Relaxed structures from a DFT study of Rh on Pd's site in free-standing monolayer PdS2 (pentagonal)

They can include metastable forms and reference structures, such as a clean host or a free molecule. Learned potentials proposed many of the starting structures, and made any amorphous part.

A slab (Pd23RhS48, charge +2, net moment 3 μB), relaxed in r2SCAN+rVV10:
72
Lattice="16.2222 11.0517 0 -16.2222 11.0517 0 0 0 17" pbc="T T F"
S -2.741 3.995 7.829
S 2.696 4.004 7.829
S -1.129 6.755 7.805
S 4.285 6.769 7.847
S -2.724 9.527 7.821
S 2.683 9.524 7.839
S -1.121 12.281 7.844
S -1.144 1.22 7.853
S -6.545 6.753 7.853
S 9.687 6.758 7.873
S -8.142 9.517 7.875
S 8.08 9.518 7.881
S 13.489 9.515 7.881
S -11.962 12.279 7.903
S -6.535 12.284 7.852
S 4.277 12.292 7.88
S 9.676 12.281 7.882
S -8.134 15.05 7.869
S -2.723 15.049 7.868
S 2.677 15.043 7.889
S 8.073 15.039 7.886
S -1.125 17.798 7.89
S 4.273 17.81 7.918
S -13.537 9.536 7.96
Pd -0.585 3.385 8.45
Pd 4.837 3.386 8.507
Pd -8.69 6.142 8.519
Pd -3.28 6.147 8.468
Pd 7.532 6.147 8.51
Pd 2.129 6.15 8.466
Pd -5.981 8.907 8.481
Pd -0.576 8.906 8.458
Pd 4.827 8.914 8.514
Pd 10.233 8.908 8.524
Rh -14.097 11.67 8.508
Pd -8.682 11.672 8.509
Pd -3.275 11.672 8.485
Pd 2.126 11.67 8.507
Pd 7.527 11.669 8.523
Pd 12.934 11.67 8.505
Pd -5.981 14.434 8.5
Pd -0.575 14.428 8.509
Pd 4.828 14.436 8.546
Pd 10.232 14.435 8.508
Pd -3.281 17.194 8.521
Pd -0.584 19.955 8.521
Pd -11.386 8.904 8.56
Pd 2.123 17.191 8.554
S -0.008 0.012 9.121
S -3.832 2.777 9.122
S 1.564 2.753 9.058
S -5.427 5.539 9.127
S -0.025 5.532 9.09
S 5.376 5.543 9.142
S -3.823 8.3 9.101
S 1.571 8.299 9.125
S -0.027 11.048 9.13
S -5.425 11.056 9.121
S -9.237 13.825 9.146
S -3.829 13.819 9.14
S -9.226 8.292 9.168
S 6.974 8.294 9.159
S -10.825 11.066 9.164
S 5.373 11.064 9.17
S 10.785 11.062 9.161
S 1.571 13.816 9.177
S 6.978 13.817 9.175
S -5.435 16.583 9.158
S -0.03 16.571 9.18
S 5.386 16.586 9.195
S -3.837 19.345 9.16
S 1.558 19.338 9.195

A slab (Pd23RhS48, charge +1), relaxed in r2SCAN+rVV10:
72
Lattice="16.2222 11.0517 0 -16.2222 11.0517 0 0 0 17" pbc="T T F"
S -1.156 6.767 7.736
S -1.185 1.227 7.817
S -2.779 3.984 7.804
S 2.735 4.028 7.779
S -6.546 6.744 7.84
S 4.299 6.774 7.806
S -8.131 9.515 7.84
S -2.734 9.526 7.767
S 2.702 9.541 7.816
S -6.527 12.283 7.793
S -1.126 12.293 7.808
S -2.725 15.05 7.838
S -8.126 15.053 7.812
S 9.688 6.767 7.863
S 8.088 9.524 7.887
S 13.473 9.506 7.884
S -11.946 12.238 7.917
S 4.288 12.294 7.912
S 9.673 12.279 7.905
S 8.073 15.034 7.906
S -1.128 17.813 7.916
S 2.689 15.048 7.956
S 4.283 17.794 7.997
S -13.514 9.559 8.17
Pd -0.607 3.393 8.391
Pd -3.288 6.148 8.44
Pd 2.13 6.156 8.397
Pd -0.583 8.909 8.403
Pd -3.276 11.673 8.44
Pd 4.854 3.373 8.451
Pd -8.68 6.142 8.549
Pd 7.538 6.148 8.49
Pd -5.976 8.906 8.452
Pd 4.837 8.913 8.498
Pd 10.233 8.91 8.543
Rh -14.096 11.671 8.511
Pd -8.663 11.675 8.493
Pd 2.126 11.671 8.505
Pd 12.916 11.667 8.507
Pd -5.98 14.432 8.46
Pd -0.584 14.429 8.512
Pd 10.228 14.435 8.536
Pd -3.285 17.194 8.517
Pd -11.362 8.897 8.618
Pd 7.53 11.668 8.56
Pd 4.837 14.433 8.6
Pd 2.122 17.187 8.616
Pd -0.6 19.969 8.563
S 1.543 2.732 8.85
S -0.032 5.549 9.01
S -0.026 0.053 9.101
S -5.425 5.547 9.143
S 5.383 5.529 9.095
S -3.822 8.307 9.083
S 1.563 8.295 9.053
S -0.036 11.048 9.094
S -5.421 11.061 9.088
S -9.217 13.836 9.123
S -3.836 13.816 9.117
S -5.435 16.575 9.142
S -3.84 2.777 9.153
S -9.187 8.305 9.191
S 6.98 8.293 9.169
S -10.78 11.062 9.193
S 5.38 11.051 9.198
S 10.78 11.061 9.204
S 1.551 13.801 9.193
S 6.99 13.818 9.228
S -0.046 16.567 9.207
S -3.844 19.341 9.193
S 1.518 19.312 9.239
S 5.413 16.575 9.264

A slab (Pd23RhS48, charge +1, net moment 2 μB), relaxed in r2SCAN+rVV10:
72
Lattice="16.2222 11.0517 0 -16.2222 11.0517 0 0 0 17" pbc="T T F"
S -2.745 3.991 7.829
S 2.695 4.005 7.821
S -6.543 6.752 7.842
S -1.136 6.758 7.806
S 4.282 6.768 7.832
S -2.728 9.524 7.82
S 2.683 9.526 7.833
S -6.533 12.283 7.835
S -1.127 12.284 7.842
S -8.132 15.05 7.848
S -1.149 1.224 7.854
S 9.686 6.758 7.86
S -8.136 9.518 7.854
S 8.084 9.521 7.866
S 13.489 9.515 7.876
S -11.964 12.276 7.884
S 4.276 12.291 7.872
S 9.678 12.279 7.87
S -2.725 15.048 7.862
S 2.678 15.045 7.889
S 8.077 15.041 7.871
S -1.13 17.803 7.89
S 4.269 17.808 7.911
S -13.538 9.537 7.961
Pd -0.588 3.386 8.455
Pd 4.837 3.384 8.487
Pd -8.688 6.143 8.511
Pd -3.283 6.146 8.47
Pd 7.533 6.147 8.495
Pd 2.128 6.151 8.457
Pd -11.386 8.904 8.547
Pd -5.982 8.907 8.476
Pd -0.579 8.908 8.46
Pd 4.828 8.913 8.499
Pd 10.233 8.908 8.516
Rh -14.098 11.671 8.506
Pd -8.68 11.672 8.494
Pd -3.278 11.672 8.482
Pd 2.124 11.671 8.502
Pd 7.528 11.67 8.515
Pd 12.93 11.67 8.506
Pd -5.983 14.433 8.491
Pd -0.578 14.43 8.511
Pd 4.828 14.435 8.536
Pd 10.231 14.434 8.504
Pd -3.284 17.195 8.518
Pd -0.587 19.958 8.529
Pd 2.121 17.192 8.552
S -0.01 0.018 9.129
S -3.838 2.776 9.135
S 1.561 2.753 9.051
S -5.43 5.538 9.133
S -0.024 5.535 9.088
S 5.379 5.54 9.126
S -3.828 8.3 9.111
S 1.569 8.299 9.116
S 6.975 8.295 9.147
S -5.427 11.058 9.122
S -0.028 11.051 9.128
S -9.238 13.825 9.132
S -3.834 13.819 9.14
S -9.224 8.297 9.156
S -10.821 11.065 9.15
S 5.377 11.061 9.16
S 10.783 11.061 9.165
S 1.567 13.815 9.173
S 6.98 13.82 9.166
S -5.437 16.582 9.152
S -0.032 16.574 9.181
S 5.39 16.585 9.186
S -3.841 19.346 9.165
S 1.555 19.337 9.194

A slab (Pd23RhS48, net moment 1 μB), relaxed in r2SCAN+rVV10:
72
Lattice="16.2222 11.0517 0 -16.2222 11.0517 0 0 0 17" pbc="T T F"
S -2.746 3.99 7.829
S 2.699 4.006 7.833
S -6.542 6.753 7.839
S -1.139 6.76 7.809
S 4.284 6.763 7.839
S -8.132 9.517 7.845
S -2.729 9.522 7.821
S 2.687 9.525 7.837
S -6.534 12.284 7.833
S -1.131 12.286 7.836
S -8.132 15.047 7.849
S -1.151 1.225 7.855
S 9.684 6.758 7.861
S 8.087 9.519 7.863
S 13.49 9.517 7.873
S -11.963 12.271 7.888
S 4.277 12.286 7.867
S 9.678 12.279 7.865
S -2.726 15.048 7.856
S 2.682 15.046 7.883
S 8.081 15.041 7.857
S -1.133 17.807 7.883
S 4.269 17.807 7.905
S -13.533 9.541 7.972
Pd -0.589 3.387 8.462
Pd 4.839 3.382 8.495
Pd -8.686 6.143 8.506
Pd -3.284 6.146 8.474
Pd 7.534 6.146 8.502
Pd 2.129 6.151 8.464
Pd -11.382 8.902 8.545
Pd -5.981 8.907 8.479
Pd -0.58 8.909 8.465
Pd 4.83 8.911 8.5
Pd 10.233 8.908 8.516
Rh -14.098 11.671 8.516
Pd -8.678 11.671 8.498
Pd -3.279 11.671 8.481
Pd 2.125 11.671 8.499
Pd 7.53 11.67 8.513
Pd 12.929 11.671 8.506
Pd -5.983 14.434 8.494
Pd -0.58 14.431 8.507
Pd 4.831 14.433 8.526
Pd 10.232 14.434 8.502
Pd -3.284 17.196 8.515
Pd 2.121 17.191 8.546
Pd -0.588 19.96 8.532
S -0.012 0.02 9.14
S -3.841 2.777 9.144
S 1.557 2.752 9.055
S -5.429 5.538 9.136
S -0.023 5.538 9.095
S 5.384 5.537 9.139
S -3.831 8.3 9.121
S 1.566 8.298 9.116
S -5.426 11.059 9.127
S -0.027 11.056 9.128
S -9.236 13.823 9.146
S -3.836 13.819 9.143
S -9.222 8.298 9.159
S 6.976 8.297 9.155
S -10.815 11.061 9.16
S 5.382 11.06 9.162
S 10.783 11.062 9.167
S 1.566 13.815 9.163
S 6.982 13.822 9.164
S -5.434 16.583 9.155
S -0.032 16.577 9.177
S 5.394 16.582 9.18
S -3.842 19.348 9.169
S 1.552 19.333 9.191

A slab (Pd23RhS48, charge +1), relaxed in HSE06:
72
Lattice="16.2796 11.0471 0 -16.2796 11.0471 0 0 0 17" pbc="T T F"
S 2.789 4.045 7.723
S -1.18 6.778 7.733
S -1.205 1.217 7.75
S -2.794 3.99 7.783
S 4.305 6.768 7.803
S -2.739 9.527 7.815
S 2.713 9.532 7.821
S -1.14 12.284 7.848
S -6.577 6.747 7.872
S 9.713 6.753 7.868
S -8.151 9.517 7.907
S 8.12 9.514 7.866
S 13.528 9.493 7.861
S -11.958 12.199 7.93
S -6.558 12.272 7.862
S 4.289 12.288 7.903
S 9.695 12.276 7.876
S -8.145 15.037 7.85
S -2.732 15.039 7.874
S 8.106 15.033 7.907
S -1.138 17.806 7.931
S 2.7 15.046 7.966
S 4.299 17.792 8.053
Pd -0.624 3.395 8.298
Pd 4.877 3.358 8.441
Pd -3.305 6.149 8.433
Pd 2.131 6.154 8.36
Pd -0.585 8.908 8.411
S -13.538 9.584 8.428
Pd 7.563 6.143 8.481
Pd -5.996 8.903 8.49
Pd 4.852 8.909 8.479
Pd 10.265 8.905 8.506
Rh -14.147 11.666 8.501
Pd -8.691 11.672 8.547
Pd -3.288 11.671 8.48
Pd 2.133 11.666 8.5
Pd 7.554 11.66 8.518
Pd 12.957 11.66 8.45
Pd -5.999 14.427 8.493
Pd -0.587 14.423 8.52
Pd 10.261 14.428 8.507
Pd -3.297 17.189 8.519
S 1.524 2.701 8.572
Pd -8.709 6.136 8.563
Pd 4.85 14.424 8.587
Pd 2.134 17.178 8.639
Pd -0.612 19.973 8.558
Pd -11.389 8.889 8.7
S -0.034 5.54 8.945
S 1.566 8.286 9.032
S -0.057 0.086 9.07
S -3.863 2.768 9.09
S -5.437 5.538 9.124
S 5.404 5.525 9.068
S -3.84 8.299 9.09
S 6.997 8.293 9.125
S -0.023 11.044 9.096
S -5.43 11.055 9.122
S 10.824 11.06 9.136
S -9.262 13.838 9.138
S -3.854 13.818 9.134
S -5.447 16.579 9.132
S -3.868 19.342 9.149
S -9.219 8.294 9.214
S 5.406 11.048 9.151
S -10.808 11.067 9.248
S 1.553 13.8 9.178
S 7.005 13.805 9.183
S -0.04 16.564 9.196
S 5.446 16.554 9.264
S 1.476 19.287 9.277

A slab (Pd23RhS48, net moment 1 μB), relaxed in HSE06:
72
Lattice="16.2796 11.0471 0 -16.2796 11.0471 0 0 0 17" pbc="T T F"
S -1.146 1.227 7.892
S -2.734 3.988 7.869
S 2.7 3.999 7.861
S -6.571 6.75 7.863
S -1.147 6.754 7.854
S 4.286 6.756 7.859
S 9.71 6.753 7.868
S -13.582 9.515 7.895
S -8.154 9.512 7.859
S -2.731 9.514 7.855
S 2.699 9.517 7.86
S 8.123 9.514 7.87
S 13.548 9.513 7.88
S -12.002 12.279 7.855
S -6.568 12.276 7.858
S -1.144 12.276 7.86
S 4.284 12.276 7.873
S 9.707 12.275 7.874
S -8.154 15.039 7.861
S -2.729 15.038 7.867
S 2.697 15.035 7.878
S 8.121 15.035 7.871
S -1.144 17.797 7.877
S 4.28 17.793 7.882
Pd -0.583 3.386 8.499
Pd 4.852 3.384 8.485
Pd -8.719 6.142 8.499
Pd -3.295 6.143 8.492
Pd 2.134 6.149 8.483
Pd 7.56 6.143 8.495
Pd -11.431 8.898 8.497
Pd -6.005 8.904 8.489
Pd -0.582 8.906 8.484
Pd 4.847 8.906 8.496
Pd 10.271 8.904 8.503
Rh -14.147 11.666 8.5
Pd -8.715 11.666 8.489
Pd -3.293 11.666 8.489
Pd 2.133 11.666 8.496
Pd 7.559 11.666 8.503
Pd 12.981 11.666 8.507
Pd -6.006 14.428 8.493
Pd -0.581 14.426 8.499
Pd 4.847 14.426 8.508
Pd 10.271 14.428 8.501
Pd -3.295 17.188 8.502
Pd 2.131 17.183 8.514
Pd -0.586 19.948 8.514
S -3.861 2.773 9.133
S 1.567 2.77 9.104
S -5.443 5.535 9.126
S -0.015 5.54 9.114
S 5.41 5.535 9.121
S -9.278 8.296 9.124
S -3.856 8.297 9.119
S 1.568 8.298 9.116
S 6.995 8.294 9.128
S -10.867 11.057 9.104
S -5.442 11.056 9.118
S -0.018 11.056 9.119
S 5.409 11.056 9.133
S 10.833 11.056 9.135
S 16.265 11.053 9.146
S -9.282 13.818 9.117
S -3.857 13.817 9.124
S 1.567 13.814 9.133
S 6.997 13.818 9.135
S -5.444 16.579 9.128
S -0.02 16.575 9.138
S 5.414 16.578 9.139
S -3.861 19.34 9.136
S 1.565 19.333 9.139

A slab (Pd23RhS48, charge -1), relaxed in r2SCAN+rVV10:
72
Lattice="16.2222 11.0517 0 -16.2222 11.0517 0 0 0 17" pbc="T T F"
S -1.145 1.22 7.813
S -2.739 4.001 7.818
S 13.503 9.528 7.833
S -1.14 17.798 7.848
S 2.682 3.995 7.861
S -6.545 6.76 7.867
S -1.126 6.754 7.858
S 4.282 6.759 7.869
S 9.684 6.753 7.86
S -8.137 9.511 7.883
S -2.726 9.516 7.866
S 2.678 9.518 7.871
S 8.087 9.522 7.864
S -13.527 9.564 7.879
S -11.985 12.289 7.901
S -6.537 12.285 7.862
S -1.131 12.279 7.863
S 4.272 12.283 7.866
S 9.678 12.279 7.861
S -8.139 15.039 7.883
S -2.725 15.043 7.868
S 2.682 15.047 7.859
S 8.084 15.047 7.854
S 4.261 17.831 7.877
Pd -0.58 3.372 8.456
Pd 4.828 3.385 8.527
Pd -8.692 6.146 8.514
Pd -3.279 6.145 8.497
Pd 2.133 6.143 8.508
Pd 7.535 6.146 8.516
Pd -11.393 8.918 8.543
Pd -5.983 8.909 8.518
Pd -0.577 8.906 8.513
Pd 4.827 8.911 8.515
Pd 10.237 8.908 8.503
Rh -14.096 11.671 8.496
Pd -8.684 11.665 8.521
Pd -3.279 11.668 8.512
Pd 2.125 11.671 8.513
Pd 7.53 11.674 8.511
Pd 12.936 11.677 8.485
Pd -5.985 14.435 8.519
Pd -0.576 14.432 8.51
Pd 4.828 14.436 8.506
Pd 10.234 14.433 8.496
Pd -3.284 17.196 8.504
Pd 2.118 17.2 8.507
Pd -0.577 19.957 8.477
S 1.554 2.724 9.117
S -3.832 2.779 9.124
S -5.425 5.53 9.146
S -0.011 5.509 9.131
S -16.207 11.054 9.094
S -3.829 19.356 9.133
S 1.57 19.351 9.143
S 5.39 5.541 9.167
S -9.234 8.292 9.187
S -3.833 8.294 9.163
S 1.568 8.293 9.163
S 6.976 8.298 9.156
S -10.827 11.071 9.183
S -5.428 11.062 9.157
S -0.022 11.058 9.159
S 5.383 11.064 9.162
S 10.791 11.059 9.154
S -9.254 13.812 9.174
S -3.835 13.82 9.161
S 1.574 13.825 9.155
S 6.978 13.828 9.152
S -5.432 16.59 9.164
S -0.031 16.585 9.151
S 5.376 16.59 9.153

A slab (Pd23RhS48, charge -1), relaxed in HSE06:
72
Lattice="16.2796 11.0471 0 -16.2796 11.0471 0 0 0 17" pbc="T T F"
S -1.152 1.212 7.847
S -2.74 3.995 7.837
S 2.692 3.988 7.881
S -1.136 6.748 7.871
S 9.71 6.749 7.869
S -6.576 6.757 7.879
S 4.291 6.754 7.878
S -8.158 9.505 7.893
S -2.729 9.51 7.875
S 2.694 9.513 7.876
S 8.122 9.516 7.871
S 13.56 9.527 7.856
S -13.567 9.557 7.898
S -12.034 12.285 7.914
S -6.567 12.279 7.873
S -1.143 12.273 7.869
S 4.28 12.278 7.873
S 9.705 12.272 7.871
S -8.162 15.03 7.894
S -2.727 15.038 7.876
S 2.699 15.04 7.869
S 8.119 15.04 7.864
S -1.151 17.791 7.862
S 4.266 17.824 7.892
Pd -0.58 3.368 8.46
Pd 4.842 3.382 8.524
Pd -8.724 6.144 8.508
Pd -3.29 6.141 8.492
Pd 2.141 6.139 8.501
Pd 7.561 6.142 8.507
Pd -11.434 8.916 8.541
Pd -6.004 8.906 8.511
Pd -0.58 8.901 8.503
Pd 4.844 8.906 8.504
Pd 10.272 8.904 8.494
Rh -14.147 11.666 8.503
Pd -8.717 11.66 8.512
Pd -3.291 11.663 8.501
Pd 2.133 11.666 8.501
Pd 7.556 11.669 8.501
Pd 12.983 11.672 8.49
Pd -6.007 14.428 8.511
Pd -0.578 14.426 8.5
Pd 4.845 14.431 8.498
Pd 10.27 14.426 8.49
Pd -3.295 17.19 8.497
Pd 2.124 17.193 8.503
Pd -0.576 19.95 8.482
S 1.552 2.729 9.107
S -3.856 2.78 9.107
S -5.438 5.528 9.121
S -0.002 5.508 9.109
S 5.416 5.541 9.143
S -3.854 8.291 9.136
S 1.566 8.292 9.134
S 6.993 8.295 9.128
S -16.26 11.047 9.091
S -5.439 11.059 9.131
S -0.015 11.054 9.129
S 5.408 11.06 9.133
S 10.833 11.054 9.13
S -9.294 13.805 9.149
S -3.856 13.816 9.132
S 1.572 13.819 9.126
S 6.995 13.822 9.126
S -5.445 16.583 9.136
S -0.026 16.578 9.127
S 5.401 16.585 9.129
S -3.852 19.349 9.111
S 1.573 19.343 9.125
S -9.274 8.29 9.163
S -10.861 11.072 9.156

A slab (Pd23RhS48, charge -2, net moment 1 μB), relaxed in r2SCAN+rVV10:
72
Lattice="16.2222 11.0517 0 -16.2222 11.0517 0 0 0 17" pbc="T T F"
S 2.792 4.134 7.444
S -11.924 12.296 7.547
S -0.148 1.052 7.594
S -13.641 9.573 7.617
S -1.091 6.71 7.666
S 4.343 6.849 7.714
S -8.133 9.496 7.722
S -2.697 9.501 7.685
S -6.515 12.264 7.72
S -6.531 6.68 7.813
S 2.691 9.577 7.81
S -1.111 12.309 7.822
S -8.114 15.065 7.824
S 4.192 17.84 7.835
S -2.652 3.805 7.859
Rh -14.088 11.842 7.908
S -2.732 15.046 7.93
S 4.277 12.326 7.962
S 8.125 15.014 7.99
S 2.649 15.097 7.955
S -1.209 17.809 8.025
S 9.704 6.751 8.051
S 8.093 9.534 8.064
S 9.698 12.231 8.129
Pd 4.877 3.413 8.205
S 13.268 9.405 8.245
Pd -0.355 3.33 8.272
Pd 2.192 6.199 8.264
Pd -11.453 8.957 8.342
Pd -8.682 11.657 8.334
Pd -3.208 6.058 8.359
Pd -5.975 8.862 8.359
Pd -0.563 8.887 8.354
Pd -3.263 11.634 8.398
Pd -8.703 6.148 8.482
Pd 7.522 6.146 8.536
Pd 4.821 8.949 8.522
Pd 2.119 11.698 8.524
Pd -5.987 14.389 8.493
Pd -0.584 14.446 8.575
Pd 4.809 14.482 8.587
Pd 2.062 17.273 8.552
Pd 7.502 11.686 8.69
Pd 10.287 14.393 8.652
Pd -3.336 17.13 8.728
Pd -0.771 19.974 8.663
S 1.816 2.825 8.761
S 0.06 5.501 8.922
S -3.802 8.235 8.93
Pd 10.179 8.873 8.852
S -10.855 11.103 8.928
S 5.349 5.532 9.004
S -9.294 8.327 9.005
S 1.58 8.293 9.046
S -5.426 11.013 8.993
S -9.281 13.791 9.006
S -5.356 5.526 9.112
S -0.036 11.029 9.079
Pd 12.935 11.484 9.091
S -3.844 13.746 9.135
S 5.35 16.663 9.145
S 1.517 19.519 9.07
S 6.919 8.274 9.245
S 1.561 13.834 9.235
S -3.721 2.759 9.328
S 5.336 11.086 9.282
S 15.27 11.217 9.287
S 6.947 13.856 9.27
S -5.494 16.487 9.313
S -0.039 16.607 9.269
S 10.688 11.057 9.526
S -3.939 19.197 9.556

A slab (Pd23RhS48, charge -2, net moment 1 μB), relaxed in r2SCAN+rVV10:
72
Lattice="16.2222 11.0517 0 -16.2222 11.0517 0 0 0 17" pbc="T T F"
S -1.135 1.216 7.787
S -2.73 3.996 7.801
S -1.114 6.748 7.845
S 13.513 9.523 7.809
S -1.119 12.27 7.847
S 2.673 15.047 7.844
S -1.127 17.793 7.824
S 2.68 3.996 7.862
S 9.681 6.745 7.861
S -6.543 6.757 7.874
S 4.282 6.76 7.889
S -8.144 9.52 7.914
S -2.716 9.509 7.867
S 2.668 9.517 7.864
S 8.076 9.526 7.879
S -13.53 9.565 7.876
S -11.981 12.291 7.924
S -6.538 12.278 7.881
S 4.271 12.286 7.872
S 9.677 12.275 7.851
S -8.149 15.042 7.915
S -2.715 15.036 7.858
S 8.077 15.056 7.87
S 4.262 17.836 7.884
Pd -0.574 3.367 8.443
Pd 4.824 3.389 8.55
Pd -3.27 6.137 8.487
Pd 2.134 6.142 8.516
Pd -8.701 6.153 8.525
Pd 7.523 6.153 8.535
Pd -5.982 8.909 8.527
Pd -0.57 8.899 8.512
Pd 4.822 8.916 8.525
Pd 10.235 8.908 8.491
Rh -14.096 11.67 8.499
Pd -8.695 11.671 8.548
Pd -3.268 11.66 8.508
Pd 2.126 11.67 8.513
Pd 7.519 11.682 8.515
Pd 12.947 11.67 8.458
Pd -5.984 14.434 8.526
Pd -0.569 14.426 8.501
Pd 4.821 14.442 8.507
Pd 10.234 14.433 8.489
Pd -3.272 17.189 8.484
Pd 2.118 17.2 8.501
Pd -0.572 19.953 8.462
Pd -11.397 8.923 8.557
S 1.558 2.723 9.124
S -3.824 2.77 9.094
S -5.426 5.532 9.143
S -0.012 5.503 9.123
S -3.825 8.285 9.149
S -16.209 11.052 9.077
S 10.792 11.064 9.133
S -3.826 13.816 9.142
S -0.029 16.582 9.134
S 1.574 19.349 9.148
S -3.821 19.352 9.099
S 5.379 5.546 9.196
S -9.242 8.296 9.205
S 1.578 8.293 9.178
S 6.967 8.305 9.166
S -10.837 11.073 9.213
S -5.427 11.067 9.167
S -0.02 11.055 9.152
S 5.371 11.072 9.178
S -9.261 13.817 9.201
S 1.584 13.824 9.161
S 6.967 13.834 9.154
S -5.43 16.597 9.157
S 5.365 16.596 9.167

A slab (Pd23RhS48, charge +1, net moment 2 μB), relaxed in HSE06:
72
Lattice="16.2796 11.0471 0 -16.2796 11.0471 0 0 0 17" pbc="T T F"
S -1.145 1.226 7.903
S -2.737 3.985 7.881
S 2.696 3.997 7.856
S -6.566 6.748 7.862
S -1.147 6.751 7.868
S 4.285 6.763 7.861
S 9.714 6.751 7.864
S -13.587 9.513 7.891
S -8.153 9.52 7.866
S -2.732 9.511 7.87
S 2.694 9.516 7.859
S 8.122 9.52 7.872
S 13.545 9.509 7.89
S -12.001 12.286 7.856
S -6.561 12.273 7.859
S -1.142 12.273 7.874
S 4.284 12.282 7.877
S 9.711 12.274 7.87
S -8.152 15.046 7.864
S -2.731 15.033 7.879
S 2.693 15.033 7.876
S 8.121 15.041 7.877
S -1.143 17.793 7.888
S 4.28 17.799 7.888
Pd -0.582 3.384 8.503
Pd 4.851 3.388 8.481
Pd -8.718 6.145 8.499
Pd -3.297 6.14 8.498
Pd 2.134 6.149 8.486
Pd 7.561 6.147 8.491
Pd -11.433 8.901 8.496
Pd -6.005 8.903 8.493
Pd -0.58 8.903 8.491
Pd 4.845 8.909 8.495
Pd 10.271 8.904 8.503
Rh -14.146 11.665 8.495
Pd -8.713 11.67 8.489
Pd -3.294 11.663 8.498
Pd 2.133 11.666 8.5
Pd 7.56 11.669 8.502
Pd 12.979 11.663 8.509
Pd -6.005 14.427 8.495
Pd -0.58 14.423 8.505
Pd 4.846 14.429 8.508
Pd 10.271 14.428 8.504
Pd -3.296 17.185 8.505
Pd 2.131 17.183 8.516
Pd -0.586 19.944 8.514
S -3.861 2.767 9.134
S 1.572 2.77 9.109
S -5.448 5.536 9.135
S -0.016 5.533 9.113
S 5.408 5.539 9.109
S -9.278 8.3 9.114
S -3.855 8.291 9.123
S 1.572 8.3 9.124
S 6.996 8.298 9.118
S -0.018 11.05 9.122
S 16.267 11.047 9.137
S -10.869 11.062 9.092
S -5.445 11.056 9.13
S 5.408 11.06 9.126
S 10.829 11.057 9.141
S -9.279 13.823 9.107
S -3.856 13.812 9.128
S 1.571 13.816 9.142
S 6.998 13.82 9.128
S -5.449 16.58 9.134
S -0.021 16.569 9.137
S 5.412 16.581 9.132
S -3.861 19.333 9.135
S 1.568 19.335 9.144

A slab (Pd23RhS48, charge +1), relaxed in rev-vdW-DF2:
72
Lattice="16.3053 11.1023 0 -16.3053 11.1023 0 0 0 17" pbc="T T F"
S -1.166 6.804 7.747
S -1.191 1.239 7.795
S -2.789 4.01 7.792
S 2.747 4.046 7.777
S -6.582 6.782 7.842
S 4.316 6.805 7.798
S 9.733 6.795 7.847
S -8.169 9.562 7.849
S -2.748 9.572 7.788
S 2.713 9.584 7.811
S -6.565 12.34 7.813
S -1.139 12.349 7.813
S -8.166 15.12 7.817
S -2.741 15.118 7.835
S 8.13 9.568 7.855
S 13.546 9.552 7.852
S -12.015 12.3 7.914
S 4.302 12.35 7.885
S 9.72 12.34 7.87
S 2.701 15.12 7.93
S 8.118 15.11 7.879
S -1.139 17.894 7.893
S 4.301 17.879 7.97
S -13.584 9.602 8.118
Pd -0.609 3.408 8.395
Pd 2.141 6.182 8.403
Pd -0.587 8.95 8.426
Pd 4.876 3.389 8.46
Pd -8.727 6.17 8.544
Pd -3.306 6.176 8.453
Pd 7.576 6.175 8.489
Pd -6.008 8.947 8.477
Pd 10.284 8.95 8.52
Pd 4.861 8.953 8.49
Rh -14.17 11.724 8.503
Pd -8.71 11.727 8.513
Pd -3.296 11.726 8.466
Pd 2.136 11.724 8.501
Pd 7.568 11.722 8.533
Pd 12.983 11.721 8.486
Pd -6.012 14.498 8.479
Pd -0.588 14.495 8.511
Pd 10.279 14.501 8.52
Pd -3.303 17.273 8.511
Pd -0.603 20.059 8.544
Pd -11.424 8.938 8.607
Pd 4.859 14.498 8.575
Pd 2.132 17.267 8.6
S 1.55 2.743 8.885
S -0.029 5.569 9.031
S -0.02 0.046 9.091
S -3.865 2.784 9.149
S 5.413 5.554 9.11
S -3.846 8.339 9.118
S 1.57 8.329 9.073
S -5.448 11.108 9.127
S -0.031 11.098 9.117
S -9.272 13.896 9.149
S -3.858 13.88 9.143
S -5.452 5.564 9.154
S -9.243 8.336 9.207
S 7.014 8.331 9.165
S -10.841 11.106 9.206
S 5.412 11.1 9.187
S 10.836 11.108 9.185
S 1.559 13.864 9.192
S 7.021 13.876 9.21
S -0.044 16.643 9.205
S -5.46 16.653 9.152
S -3.867 19.431 9.183
S 1.525 19.403 9.228
S 5.439 16.644 9.253
